Relaxed crystal structures

Ca8Y (I4/mmm), relaxed in r2SCAN:
{"group": "I4/mmm", "cell": {"a": 11.715, "c": 5.477}, "sites": [["Ca", "8h", 0.3371, 0.3371, 0], ["Ca", "8i", 0.3289, 0, 0], ["Y", "2a", 0, 0, 0]]}

Ca8Y (I4/mmm), relaxed in PBEsol:
{"group": "I4/mmm", "cell": {"a": 11.471, "c": 5.377}, "sites": [["Ca", "8h", 0.3366, 0.3366, 0], ["Ca", "8i", 0.3296, 0, 0], ["Y", "2a", 0, 0, 0]]}

Ca4Se3 (R-3m), relaxed in r2SCAN:
{"group": "R-3m", "cell": {"a": 4.153, "c": 40.764}, "sites": [["Ca", "6c", 0, 0, 0.1271], ["Ca", "6c", 0, 0, 0.3755], ["Se", "3a", 0, 0, 0], ["Se", "6c", 0, 0, 0.2485]]}

Hf3Sb (I-4), relaxed in r2SCAN:
{"group": "I-4", "cell": {"a": 11.203, "c": 5.664}, "sites": [["Hf", "8g", 0.0241, 0.1454, 0.2245], ["Hf", "8g", 0.0821, 0.6059, 0.0459], ["Hf", "8g", 0.1854, 0.7152, 0.4886], ["Sb", "8g", 0.034, 0.2093, 0.7229]]}

Cu3Cl4 (I-42m), relaxed in r2SCAN:
{"group": "I-42m", "cell": {"a": 5.272, "c": 10.609}, "sites": [["Cu", "2a", 0, 0, 0], ["Cu", "4d", 0, 0.5, 0.25], ["Cl", "8i", 0.2501, 0.2501, 0.1246]]}
